Relaxed point defects in AgSeRbKCl (P4/nmm)

Each is one defect in a periodic cell, named by the atoms that it adds and removes. Nearby atoms may have rearranged, and its site needn't be the most stable one. Unless it was free, the lattice is the bulk crystal's, which may come from another functional.

One Cl vacancy (Ag10Cl9K10Rb10Se10, charge +1), relaxed in r2SCAN+rVV10:
49
Lattice="-4.511 -9.022 0 -9.022 4.511 0 4.511 0 -14.5505" pbc="T T T"
Ag -9.003 -4.494 -14.536
Ag 0.001 -4.527 -14.548
Se -4.503 -6.769 -12.924
Se 0.002 -6.758 -12.882
Se -0.005 -2.269 -12.938
Se -4.52 -2.247 -12.947
Se -4.496 2.265 -12.93
Rb -6.74 -4.524 -11.853
Rb -2.281 -4.482 -11.851
Rb -6.74 0.023 -11.851
Rb -2.257 -0.006 -11.867
Rb 2.237 -0.025 -11.872
K -9.02 -2.26 -9.349
K -4.51 -6.772 -8.971
K -4.511 -2.251 -8.961
K 0.003 -2.257 -8.963
K -4.496 2.262 -8.967
Cl -2.253 -0.001 -8.672
Cl -2.213 -4.564 -8.63
Cl -6.802 -4.451 -8.637
Cl -6.819 -0.039 -8.633
Cl 2.314 0.04 -8.647
Cl -4.374 -6.836 -5.868
Cl -0.062 -2.381 -5.858
Cl -4.632 -2.187 -5.853
Cl -4.439 2.383 -5.861
K -6.558 -4.678 -5.564
K -2.252 0.004 -5.596
K -6.598 0.201 -5.557
K -6.922 4.308 -5.569
K -2.446 -4.345 -5.544
Rb -4.517 -6.787 -2.68
Rb -9.021 -2.26 -2.735
Rb -4.499 -2.234 -2.659
Rb -9.043 2.273 -2.665
Rb -4.491 2.251 -2.667
Se -11.263 -4.511 -1.682
Se -6.758 -4.501 -1.693
Se -2.259 -4.526 -1.695
Se -6.781 0.004 -1.704
Se -2.252 0.005 -1.619
Ag -6.757 -6.742 -0.008
Ag -9.01 -4.516 -0.006
Ag -11.294 -2.254 -0.019
Ag -2.247 -2.278 -0.009
Ag -6.77 -2.249 -0.027
Ag -9.026 0.012 -0.013
Ag -4.539 0.002 0.001
Ag -6.758 2.254 -0.022

One Cl vacancy (Ag20Cl19K20Rb20Se20, atomic moments summing to 0.3 μB), relaxed in r2SCAN+rVV10:
99
Lattice="4.511 13.533 0 13.533 -4.511 0 4.511 4.511 -14.5505" pbc="T T T"
Ag 15.793 2.253 -14.549
Ag 4.515 4.511 -14.547
Ag 9.024 4.512 -14.543
Ag 13.538 4.511 -14.546
Ag 18.052 9.022 -14.549
Se 13.538 2.257 -12.899
Se 18.047 2.255 -12.901
Se 9.025 6.772 -12.908
Se 13.54 6.765 -12.902
Se 18.051 6.764 -12.909
Se 9.026 11.278 -12.904
Se 13.534 11.279 -12.911
Se 18.05 11.281 -12.904
Se 9.028 15.789 -12.907
Se 13.536 15.789 -12.902
Rb 15.797 0.002 -11.855
Rb 6.765 4.517 -11.855
Rb 11.28 4.514 -11.868
Rb 15.799 4.51 -11.856
Rb 6.768 9.022 -11.863
Rb 11.279 9.024 -11.87
Rb 15.792 9.023 -11.869
Rb 20.305 9.021 -11.871
Rb 11.28 13.533 -11.871
Rb 15.792 13.534 -11.869
K 9.031 2.256 -8.96
K 13.526 2.257 -8.952
K 9.023 6.771 -8.954
K 13.524 6.776 -8.959
K 18.043 6.775 -8.952
K 9.025 11.29 -8.963
K 13.53 11.281 -8.952
K 18.038 11.272 -8.961
K 4.515 2.255 -8.949
K 4.51 6.769 -8.821
Cl 11.282 -0.004 -8.693
Cl 15.787 0.002 -8.671
Cl 6.768 4.516 -8.673
Cl 11.276 4.515 -8.694
Cl 15.787 4.516 -8.674
Cl 6.764 9.027 -8.677
Cl 11.267 9.033 -8.696
Cl 15.782 9.02 -8.695
Cl 6.766 13.535 -8.696
Cl 11.284 13.546 -8.695
Cl 4.511 2.246 -5.862
Cl 9.061 2.236 -5.863
Cl 13.516 2.256 -5.864
Cl 9.032 6.771 -5.864
Cl 13.492 6.794 -5.863
Cl 18.038 6.785 -5.864
Cl 18.022 11.244 -5.862
Cl 9.042 11.32 -5.866
Cl 13.531 11.282 -5.862
K 15.72 -0.061 -5.577
K 11.287 -0.017 -5.597
K 6.835 4.447 -5.579
K 11.276 4.514 -5.601
K 15.718 4.578 -5.576
K 11.264 9.044 -5.602
K 15.769 9.022 -5.599
K 6.831 9.092 -5.579
K 6.766 13.536 -5.602
K 11.295 13.544 -5.599
Rb 4.513 6.769 -2.756
Rb 13.53 -2.265 -2.68
Rb 9.038 2.247 -2.682
Rb 4.514 2.256 -2.685
Rb 13.539 2.255 -2.688
Rb 9.026 6.768 -2.687
Rb 13.529 6.776 -2.681
Rb 4.517 11.279 -2.688
Rb 9.033 11.288 -2.685
Rb 13.538 11.281 -2.689
Se 2.26 0.004 -1.651
Se 2.259 4.511 -1.662
Se 6.775 4.508 -1.662
Se 11.283 4.514 -1.652
Se 15.791 4.513 -1.663
Se 6.771 9.025 -1.662
Se 11.281 9.027 -1.651
Se 15.792 9.021 -1.65
Se 6.772 0.002 -1.65
Se 11.283 -0.003 -1.649
Ag 6.77 -2.254 -0.004
Ag 13.541 -0.004 -0.002
Ag 2.257 2.262 -0.004
Ag 6.772 2.258 -0.008
Ag 11.284 2.257 -0.008
Ag 4.516 4.521 -0.015
Ag 9.024 4.509 -0.001
Ag 2.267 6.768 -0.02
Ag 6.762 6.767 -0.02
Ag 11.281 6.77 -0.004
Ag 15.794 6.763 -0.008
Ag 4.514 9.017 -0.011
Ag 9.022 9.023 -0.005
Ag 13.54 9.026 0.001
Ag 6.772 11.279 -0.011
